Relaxed structures from a DFT study of interstitial Pd inside the layer in free-standing monolayer 2H-WSe2

They can include metastable forms and reference structures, such as a clean host or a free molecule. Learned potentials proposed many of the starting structures, and made any amorphous part.

A slab (PdSe72W36, charge +1, net moment 1 μB), relaxed in rev-vdW-DF2:
109
Lattice="19.8263 0 0 -9.9132 17.1701 0 0 0 19" pbc="T T F"
Se 7.716 15.902 7.397
Se 16.553 1.966 7.934
Se 6.465 13.192 7.884
Se 9.979 13.352 7.933
Se 4.744 16.173 7.884
Se 9.878 1.913 8.05
Se 13.178 1.925 7.968
Se 11.543 4.772 8.018
Se 14.864 4.795 7.993
Se -1.636 4.885 8.018
Se 1.669 4.93 8.035
Se 6.595 7.598 8.05
Se 9.904 7.611 8.018
Se 13.212 7.628 8.004
Se -3.306 7.661 8.019
Se 4.915 10.441 8.002
Se -4.931 10.476 8.018
Se -1.643 10.498 8.032
Se 1.633 10.482 8.034
Se 8.256 10.45 7.968
Se 11.585 10.475 7.993
Se -6.5 13.311 8.018
Se -0.019 13.343 8.034
Se 3.217 13.304 7.963
Se -4.809 16.151 8.035
Se 1.586 16.206 8.002
Se 6.563 1.9 8.129
Se 0.011 2.054 8.094
Se 4.927 4.733 8.129
Se 8.231 4.752 8.073
Se 3.312 7.648 8.076
Se -0.001 7.685 8.06
Se -3.259 13.326 8.06
Se -8.127 16.153 8.094
Se -1.633 16.214 8.076
Se 3.189 1.841 8.315
Pd 9.324 16.829 8.913
W 8.134 14.29 9.422
W 6.53 17.069 9.423
W 13.167 0.008 9.646
W 14.862 2.849 9.627
W 6.59 11.399 9.646
W 9.898 11.447 9.627
W 4.891 14.271 9.584
W 9.929 0.003 9.734
W 11.562 2.863 9.696
W -1.675 3.018 9.707
W 9.908 5.721 9.718
W 13.21 5.724 9.687
W -3.315 5.76 9.695
W -1.669 8.616 9.727
W 1.653 8.616 9.749
W 4.967 8.598 9.734
W 8.261 8.581 9.696
W 11.563 8.578 9.687
W 14.857 8.578 9.699
W -6.583 11.419 9.695
W -3.286 11.417 9.727
W 0 11.447 9.727
W 3.292 11.442 9.694
W -8.138 14.211 9.706
W -1.625 14.293 9.749
W 1.642 14.3 9.694
W 4.952 2.859 9.848
W 8.255 2.853 9.767
W 6.599 5.723 9.767
W -0.002 5.809 9.767
W 3.305 5.785 9.8
W -4.883 14.264 9.767
W -3.25 17.14 9.8
W 1.599 3.278 9.882
W -6.275 16.916 9.882
W 1.317 0.76 9.977
Se 8.235 16.201 11.069
Se 16.54 1.802 11.22
Se 6.604 13.373 11.234
Se 9.831 13.423 11.22
Se 4.97 16.202 11.234
Se 13.244 1.902 11.344
Se 14.863 4.735 11.345
Se 8.269 10.519 11.344
Se 11.532 10.504 11.345
Se 9.947 1.914 11.417
Se 8.279 4.78 11.43
Se 11.576 4.768 11.383
Se -1.703 4.864 11.425
Se -3.334 7.646 11.394
Se 9.917 7.641 11.383
Se 13.203 7.623 11.378
Se -0.027 7.717 11.436
Se 3.33 7.716 11.449
Se 6.631 7.657 11.417
Se -4.959 10.46 11.394
Se -1.645 10.497 11.422
Se 1.663 10.526 11.415
Se 4.968 10.525 11.384
Se -6.553 13.263 11.424
Se -3.244 13.288 11.436
Se 0.034 13.348 11.415
Se 3.32 13.364 11.352
Se -1.566 16.196 11.448
Se 1.686 16.21 11.383
Se 3.254 1.878 11.504
Se 6.638 1.902 11.486
Se 4.966 4.798 11.486
Se -0.054 2.165 11.554
Se 1.657 5.03 11.603
Se -8.065 16.041 11.554
Se -4.729 16.09 11.603

A slab (PdSe72W36), relaxed in rev-vdW-DF2:
109
Lattice="19.8263 0 0 -9.9132 17.1701 0 0 0 19" pbc="T T F"
Se 7.643 15.859 7.319
Se 13.166 1.916 8.023
Se 16.528 1.979 7.951
Se 14.852 4.799 8.012
Se -1.636 4.868 8.043
Se 13.206 7.625 8.032
Se -3.297 7.666 8.032
Se 8.243 10.444 8.022
Se -4.923 10.482 8.031
Se 11.582 10.462 8.012
Se 6.5 13.214 7.96
Se -6.516 13.319 8.043
Se 3.244 13.32 8.03
Se 9.978 13.324 7.951
Se 4.781 16.193 7.96
Se 9.868 1.908 8.111
Se 0.035 2.094 8.095
Se 8.221 4.746 8.133
Se 11.529 4.764 8.065
Se 1.683 4.858 8.094
Se 3.315 7.635 8.126
Se 6.586 7.591 8.111
Se 9.89 7.603 8.065
Se 0.017 7.671 8.084
Se -1.629 10.506 8.063
Se 1.652 10.49 8.084
Se 4.928 10.451 8.07
Se -3.262 13.35 8.084
Se -0.003 13.356 8.085
Se -8.082 16.153 8.095
Se -4.864 16.199 8.094
Se -1.644 16.223 8.126
Se 1.601 16.213 8.07
Se 6.561 1.908 8.176
Se 4.933 4.728 8.176
Se 3.237 1.869 8.289
Pd 9.408 16.879 8.446
W 8.22 14.33 9.455
W 6.607 17.124 9.455
W 4.924 14.29 9.649
W 13.186 0.012 9.713
W 14.854 2.866 9.661
W -1.68 2.968 9.717
W 13.207 5.723 9.718
W -3.325 5.764 9.705
W -1.657 8.609 9.745
W 11.56 8.576 9.717
W 14.865 8.582 9.713
W -6.584 11.409 9.705
W -3.286 11.431 9.745
W 6.603 11.413 9.713
W 9.909 11.431 9.661
W -8.183 14.231 9.717
W 9.925 0.001 9.793
W 8.244 2.851 9.827
W 11.555 2.863 9.751
W 6.591 5.714 9.827
W 9.903 5.717 9.77
W 0.012 5.789 9.782
W 3.301 5.756 9.836
W 1.654 8.611 9.787
W 4.963 8.595 9.793
W 8.257 8.576 9.75
W 0.009 11.452 9.766
W 3.305 11.451 9.755
W -4.894 14.286 9.782
W -1.629 14.297 9.787
W 1.656 14.307 9.755
W -3.278 17.151 9.836
W 4.924 2.843 9.878
W 1.564 3.091 9.883
W -6.454 16.978 9.883
W 0.835 0.482 10.272
Se 8.46 16.331 11.083
Se 16.519 1.825 11.256
Se 6.67 13.426 11.273
Se 9.84 13.393 11.256
Se 5.049 16.233 11.274
Se 13.249 1.916 11.394
Se 11.579 4.773 11.428
Se 14.868 4.751 11.373
Se -1.712 4.856 11.414
Se -3.327 7.646 11.406
Se 9.923 7.642 11.428
Se 13.212 7.628 11.398
Se -4.955 10.466 11.406
Se -1.649 10.495 11.44
Se 4.976 10.531 11.444
Se 8.284 10.516 11.393
Se 11.548 10.5 11.373
Se -6.564 13.26 11.414
Se 3.343 13.377 11.413
Se 1.695 16.214 11.444
Se 3.178 1.835 11.505
Se 6.605 1.892 11.532
Se 9.939 1.911 11.474
Se 4.941 4.774 11.532
Se 8.272 4.776 11.488
Se -0.025 7.688 11.457
Se 3.313 7.687 11.489
Se 6.624 7.652 11.474
Se 1.663 10.521 11.457
Se -3.267 13.304 11.457
Se 0.03 13.35 11.458
Se -1.6 16.195 11.489
Se 1.637 4.936 11.569
Se -4.82 16.12 11.569
Se -0.131 2.241 11.681
Se -8.038 15.935 11.681

A slab (PdSe72W36, charge -1, net moment 1 μB), relaxed in rev-vdW-DF2:
109
Lattice="19.8263 0 0 -9.9132 17.1701 0 0 0 19" pbc="T T F"
Se -1.666 5.01 7.538
Se 13.234 1.89 7.636
Se 11.558 4.756 7.639
Se 14.878 4.761 7.616
Se 1.678 4.881 7.65
Se 9.903 7.618 7.647
Se 13.201 7.631 7.623
Se -3.328 7.718 7.599
Se 0.022 7.722 7.626
Se -4.963 10.524 7.623
Se -1.65 10.536 7.618
Se 1.654 10.516 7.626
Se 4.964 10.488 7.648
Se 3.275 13.316 7.641
Se -0.012 13.365 7.635
Se 4.812 16.115 7.556
Se 1.611 16.204 7.643
Se 16.63 1.826 7.727
Se 6.572 1.893 7.726
Se 9.897 1.906 7.656
Se 0.012 2.196 7.693
Se 4.94 4.731 7.712
Se 8.241 4.749 7.674
Se 6.609 7.611 7.662
Se 3.328 7.659 7.657
Se 8.263 10.485 7.677
Se 11.557 10.496 7.672
Se 6.592 13.325 7.678
Se -6.606 13.379 7.748
Se -3.307 13.365 7.681
Se 8.2 16.128 7.708
Se -4.928 16.182 7.724
Se -1.666 16.218 7.679
Se 9.952 13.36 7.753
Se 3.249 1.826 7.895
Se -8.352 16.264 8.176
W 9.912 -0.002 9.339
W 11.577 2.845 9.319
W 14.896 2.849 9.297
W -1.649 3.296 9.316
W 9.913 5.712 9.329
W 13.228 5.716 9.299
W -3.327 5.83 9.287
W 0.002 5.853 9.331
W -4.972 8.615 9.295
W -1.659 8.642 9.297
W 1.667 8.641 9.322
W 4.97 8.599 9.339
W 8.259 8.564 9.34
W 11.562 8.565 9.324
W -3.296 11.436 9.325
W 3.294 11.428 9.328
W 0.004 11.462 9.316
W -1.632 14.298 9.349
W 1.636 14.291 9.325
W 4.888 14.273 9.342
W 6.331 16.903 9.343
W 3.273 17.134 9.32
W 18.607 0.765 9.388
W 8.266 2.849 9.364
W 4.958 2.856 9.433
W 6.603 5.719 9.36
W 3.304 5.788 9.37
W -6.576 11.412 9.351
W 6.586 11.425 9.353
W 9.906 11.419 9.378
W 8.231 14.198 9.407
W -4.898 14.289 9.429
W -3.275 17.139 9.41
W 1.645 3.144 9.457
W 11.604 14.16 9.534
W -6.377 16.997 9.587
Pd 1.173 0.654 10.272
Se 16.613 1.838 10.903
Se 9.941 1.906 11.023
Se 13.25 1.902 10.987
Se 8.273 4.769 11.028
Se 11.584 4.761 10.989
Se 14.886 4.767 10.97
Se 6.611 7.63 11.029
Se 9.92 7.612 11.012
Se 13.225 7.616 10.985
Se -3.331 7.711 10.98
Se -0.004 7.747 11.002
Se 3.316 7.702 11.028
Se 11.578 10.446 11.027
Se -4.934 10.467 11.016
Se -1.641 10.509 11.002
Se 1.643 10.517 11.015
Se 4.942 10.487 11.03
Se 8.244 10.452 11.035
Se -3.236 13.297 11.049
Se 0.011 13.343 11.021
Se 3.259 13.312 11.019
Se -1.592 16.195 11.049
Se 1.629 16.201 11.01
Se 6.64 1.906 11.082
Se 4.957 4.801 11.065
Se 1.652 5.004 11.114
Se -1.707 5.05 11.071
Se -6.505 13.215 11.116
Se 6.537 13.305 11.054
Se 9.87 13.264 11.119
Se 4.793 16.124 11.111
Se 8.155 16.126 11.072
Se 3.314 1.927 11.158
Se -0.135 2.395 11.235
Se -4.744 16.113 11.219
Se -7.927 15.84 11.462

A slab (PdSe72W36, charge -2), relaxed in r2SCAN+rVV10:
109
Lattice="19.7951 0 0 -9.8975 17.143 0 0 0 19" pbc="T T F"
Se -3.291 7.645 7.544
Se 8.177 16.115 7.524
Se 9.865 1.899 7.602
Se 13.183 1.898 7.57
Se 16.518 1.888 7.642
Se 8.213 4.746 7.627
Se -1.636 4.787 7.629
Se 11.522 4.759 7.572
Se 14.845 4.758 7.551
Se 0.022 7.619 7.61
Se 6.589 7.607 7.625
Se 9.878 7.621 7.587
Se 13.183 7.626 7.556
Se -4.941 10.494 7.561
Se -1.633 10.488 7.57
Se 1.663 10.473 7.595
Se 4.959 10.476 7.613
Se 8.251 10.49 7.617
Se 11.534 10.5 7.605
Se 0.001 13.337 7.586
Se 3.302 13.324 7.591
Se 6.615 13.335 7.648
Se -3.302 13.351 7.629
Se -1.676 16.195 7.637
Se 1.624 16.181 7.58
Se 4.908 16.175 7.583
Se 6.548 1.891 7.704
Se 0.062 2.035 7.745
Se 4.921 4.722 7.706
Se 1.666 4.763 7.708
Se 3.311 7.603 7.651
Se -6.593 13.377 7.698
Se 9.936 13.385 7.718
Se -4.97 16.192 7.722
Se 3.234 1.837 7.971
Se -8.342 16.274 8.061
W 11.539 2.853 9.238
W 14.814 2.866 9.233
W 13.194 5.713 9.215
W 16.458 5.767 9.221
W -4.945 8.579 9.211
W -1.651 8.591 9.236
W 11.543 8.568 9.238
W -3.281 11.411 9.246
W 0.008 11.433 9.248
W 3.261 17.138 9.244
W 19.29 0.167 9.31
W 8.253 2.849 9.304
W -1.648 2.931 9.337
W 6.599 5.723 9.313
W 9.887 5.717 9.252
W 0.009 5.769 9.326
W 1.653 8.595 9.282
W 4.96 8.588 9.291
W 8.248 8.573 9.272
W -6.565 11.394 9.265
W 3.3 11.431 9.265
W 6.596 11.421 9.289
W 9.886 11.42 9.303
W -1.622 14.271 9.279
W 1.65 14.279 9.252
W 4.919 14.288 9.27
W 8.228 14.315 9.343
W 6.565 17.031 9.273
W 0.007 17.135 9.268
W 4.984 2.872 9.426
W 3.292 5.745 9.367
W -4.886 14.276 9.368
W -3.28 17.108 9.366
W 11.597 14.184 9.462
W 1.629 3.059 9.557
W -6.402 17.005 9.607
Pd 1.295 0.685 10.851
Se 9.928 1.901 10.933
Se 13.184 1.909 10.901
Se 16.428 1.884 10.906
Se 11.555 4.766 10.892
Se 14.83 4.773 10.886
Se -1.736 4.884 10.941
Se 9.911 7.616 10.917
Se 13.204 7.612 10.878
Se -3.317 7.651 10.892
Se -0.024 7.691 10.945
Se -4.918 10.433 10.908
Se 11.562 10.444 10.925
Se -1.637 10.474 10.91
Se 1.647 10.499 10.931
Se 4.942 10.492 10.949
Se 0.026 13.32 10.929
Se 3.286 13.331 10.93
Se 1.649 16.179 10.924
Se 4.885 16.184 10.938
Se 6.673 1.897 11.031
Se 4.982 4.82 11.033
Se 8.272 4.77 10.95
Se 6.613 7.64 10.955
Se 3.309 7.688 10.974
Se 8.242 10.46 10.956
Se -6.482 13.178 11.013
Se -3.223 13.269 10.959
Se 6.558 13.326 10.955
Se 9.858 13.284 11.013
Se -1.579 16.161 10.965
Se 1.639 4.971 11.121
Se 8.116 16.152 11.103
Se 3.425 1.991 11.199
Se -4.737 16.078 11.166
Se -0.213 2.404 11.358
Se -7.865 15.719 11.476

A slab (PdSe72W36, charge -2), relaxed in rev-vdW-DF2:
109
Lattice="19.8263 0 0 -9.9132 17.1701 0 0 0 19" pbc="T T F"
Se 13.201 1.897 7.534
Se 11.538 4.766 7.532
Se 14.869 4.762 7.512
Se 9.892 7.635 7.547
Se 13.203 7.638 7.515
Se -3.295 7.655 7.503
Se -4.948 10.51 7.522
Se -1.635 10.502 7.532
Se 1.628 16.205 7.545
Se 8.197 16.154 7.503
Se 9.88 1.9 7.564
Se 16.541 1.889 7.607
Se -1.64 4.783 7.59
Se 8.224 4.752 7.586
Se 0.022 7.623 7.574
Se 3.314 7.608 7.615
Se 6.599 7.621 7.587
Se 1.666 10.487 7.561
Se 4.967 10.493 7.579
Se 8.262 10.511 7.58
Se 11.548 10.521 7.568
Se 3.311 13.348 7.559
Se -3.308 13.373 7.594
Se 0.002 13.357 7.551
Se 6.63 13.365 7.62
Se -1.68 16.22 7.602
Se 4.926 16.207 7.561
Se 6.559 1.892 7.664
Se 0.061 2.014 7.73
Se 4.927 4.73 7.666
Se 1.664 4.754 7.674
Se -6.605 13.402 7.666
Se 9.951 13.418 7.691
Se -4.979 16.218 7.687
Se 3.24 1.836 7.936
Se -8.347 16.302 8.036
W 11.556 2.857 9.217
W 14.832 2.869 9.214
W 9.899 5.727 9.228
W 13.215 5.721 9.19
W 16.484 5.774 9.198
W -4.953 8.59 9.186
W -1.655 8.6 9.214
W 8.261 8.589 9.249
W 11.559 8.582 9.214
W -6.574 11.411 9.242
W -3.285 11.426 9.225
W 0.007 11.449 9.229
W 3.306 11.448 9.248
W 1.653 14.302 9.235
W 0.008 17.16 9.248
W 3.263 17.166 9.228
W 19.345 0.14 9.325
W -1.663 2.928 9.317
W 8.266 2.852 9.282
W 3.293 5.746 9.348
W 6.61 5.731 9.29
W 0.005 5.767 9.306
W 1.655 8.603 9.262
W 4.965 8.599 9.271
W 6.608 11.441 9.272
W 9.898 11.442 9.284
W -1.624 14.292 9.261
W 4.928 14.312 9.258
W 8.241 14.35 9.336
W -3.287 17.135 9.347
W 6.588 17.067 9.27
W 4.998 2.878 9.402
W -4.894 14.301 9.351
W 1.632 3.047 9.54
W 11.617 14.208 9.451
W -6.408 17.037 9.591
Pd 1.312 0.673 10.91
Se 9.943 1.904 10.928
Se 13.2 1.913 10.899
Se 16.444 1.895 10.914
Se 8.285 4.777 10.943
Se 11.571 4.775 10.885
Se 14.851 4.782 10.88
Se -1.744 4.887 10.937
Se 9.925 7.629 10.909
Se 13.224 7.624 10.869
Se -3.324 7.662 10.886
Se -0.026 7.697 10.94
Se 6.624 7.652 10.949
Se -4.925 10.445 10.903
Se -1.64 10.486 10.906
Se 1.648 10.512 10.927
Se 4.95 10.506 10.946
Se 11.579 10.461 10.918
Se 0.026 13.339 10.927
Se 3.29 13.351 10.93
Se 1.649 16.203 10.925
Se 4.893 16.213 10.941
Se 6.685 1.9 11.027
Se 4.991 4.829 11.027
Se 3.312 7.694 10.97
Se 8.254 10.476 10.954
Se -6.486 13.192 11.012
Se -3.227 13.287 10.957
Se 6.567 13.348 10.958
Se 9.872 13.305 11.018
Se -1.581 16.186 10.962
Se 1.635 4.966 11.12
Se 8.122 16.175 11.128
Se 3.442 2.002 11.192
Se -4.744 16.103 11.17
Se -0.237 2.39 11.351
Se -7.867 15.719 11.497
